Relaxed structures: In0.3125Ga0.6875As0.1875Sb0.8125/In0.3125Al0.6875As0.625Sb0.375 on GaSb(001)

Each layer is strained to the substrate's lattice, and an alloy is one quasirandom cell.

Bulk In0.3125Al0.6875As0.625Sb0.375, strained in its (001) plane (11 Al, 10 As, 5 In and 6 Sb atoms), relaxed in r2SCAN+rVV10:
32
Lattice="8.6394 0 0 0 8.6394 0 0 0 11.652" pbc="T T T"
Al 4.298 4.458 0.523
Al 0.023 4.332 0.663
Al 4.303 8.501 0.729
In 0.017 8.608 0.823
Sb 2.194 4.445 2.149
Sb 6.446 4.352 2.059
As 2.292 8.496 2.246
As 6.346 8.588 2.159
In 2.263 2.094 3.664
In 6.369 2.096 3.673
Al 2.176 6.548 3.794
In 6.481 6.526 3.789
As 4.226 6.4 5.19
As 0.102 6.514 5.243
Sb 8.638 2.136 5.303
As 4.314 2.251 5.277
Al 4.302 4.349 6.59
In 4.305 8.624 6.625
Al 0.019 4.452 6.67
Al 0.017 8.514 6.72
As 2.2 4.357 7.98
As 6.44 4.373 7.951
As 2.092 8.608 8.081
As 6.547 8.598 8.054
Al 2.169 2.172 9.274
Al 6.469 2.173 9.269
Al 2.269 6.475 9.373
Al 6.365 6.476 9.367
Sb 4.309 2.118 10.847
Sb 0.008 2.206 10.788
Sb 8.637 6.42 10.754
As 4.316 6.528 10.804

A superlattice of the two layers (15 Al, 19 As, 15 Ga, 18 In and 29 Sb atoms), relaxed in r2SCAN:
96
Lattice="8.6394 0 0 0 8.6394 0 0 0 36.0865" pbc="T T T"
In 4.242 8.601 0.847
In 4.359 4.368 0.866
Ga 8.612 4.454 0.87
In 0.084 8.531 0.876
As 6.582 4.457 2.309
Sb 6.478 8.53 2.443
Sb 2.076 4.346 2.494
Sb 2.167 0.005 2.689
In 6.531 2.293 3.847
Ga 6.493 6.36 3.882
Ga 2.129 2.239 4.093
Ga 2.168 6.427 4.101
Sb 4.402 6.415 5.496
Sb 8.575 6.434 5.497
Sb 0.02 2.198 5.646
Sb 4.313 2.21 5.55
Ga 4.362 8.615 6.98
Ga 8.611 8.579 7.02
Ga 4.44 4.332 7.098
Ga 8.523 4.377 7.131
Sb 2.176 4.419 8.457
As 6.465 4.351 8.543
Sb 2.171 8.522 8.486
Sb 6.482 8.637 8.563
Ga 6.498 2.293 9.934
Ga 6.412 6.379 10.012
In 2.123 2.183 10.055
Ga 2.246 6.43 10.096
As 4.348 6.417 11.408
Sb 4.446 2.195 11.532
Sb 8.626 6.356 11.524
Sb 8.495 2.316 11.641
In 4.357 8.494 13.002
In 8.6 8.62 13.109
In 4.401 4.441 13.154
Ga 8.533 4.382 13.282
As 6.523 4.448 14.733
Sb 2.19 8.636 14.744
Sb 2.102 4.337 14.76
Sb 6.444 8.528 14.793
In 6.434 2.266 16.245
Ga 2.201 2.15 16.262
Ga 6.479 6.382 16.263
Ga 2.16 6.5 16.268
Sb 0.096 2.182 17.814
Sb 0.001 6.429 17.753
Sb 4.317 6.484 17.788
Sb 4.218 2.121 17.945
Al 0.059 4.327 19.303
Al 4.257 4.361 19.329
In 0.01 8.6 19.503
Al 4.295 8.559 19.487
Sb 6.488 4.328 20.724
Sb 2.145 4.448 20.895
As 6.36 8.61 20.862
As 2.265 8.495 20.957
In 2.23 2.086 22.373
In 6.4 2.106 22.378
In 6.485 6.514 22.444
Al 2.163 6.558 22.501
As 4.234 6.397 23.849
As 4.314 2.254 23.936
As 0.087 6.514 23.923
Sb 8.636 2.134 24.025
Al 4.301 4.35 25.242
Al 0.016 4.461 25.345
In 4.309 8.623 25.275
Al 0.009 8.504 25.396
As 2.204 4.36 26.623
As 6.432 4.374 26.597
As 2.094 8.602 26.724
As 6.542 8.595 26.704
Al 2.17 2.172 27.897
Al 6.466 2.173 27.894
Al 2.27 6.472 28.003
Al 6.36 6.475 27.999
Sb 0.006 2.214 29.394
Sb 8.635 6.406 29.369
As 4.315 6.535 29.417
Sb 4.309 2.11 29.453
Al 4.306 4.455 30.747
Al 0.012 4.325 30.934
Al 4.297 8.502 30.988
In 0.022 8.61 31.052
Sb 6.422 4.345 32.308
Sb 2.217 4.436 32.359
As 6.359 8.583 32.381
As 2.276 8.505 32.486
In 2.279 2.111 33.893
In 6.352 2.075 33.898
Al 2.179 6.528 33.988
In 6.479 6.534 34.016
As 0.122 6.414 35.41
As 4.207 6.487 35.387
As 4.317 2.157 35.514
Sb 8.634 2.243 35.487
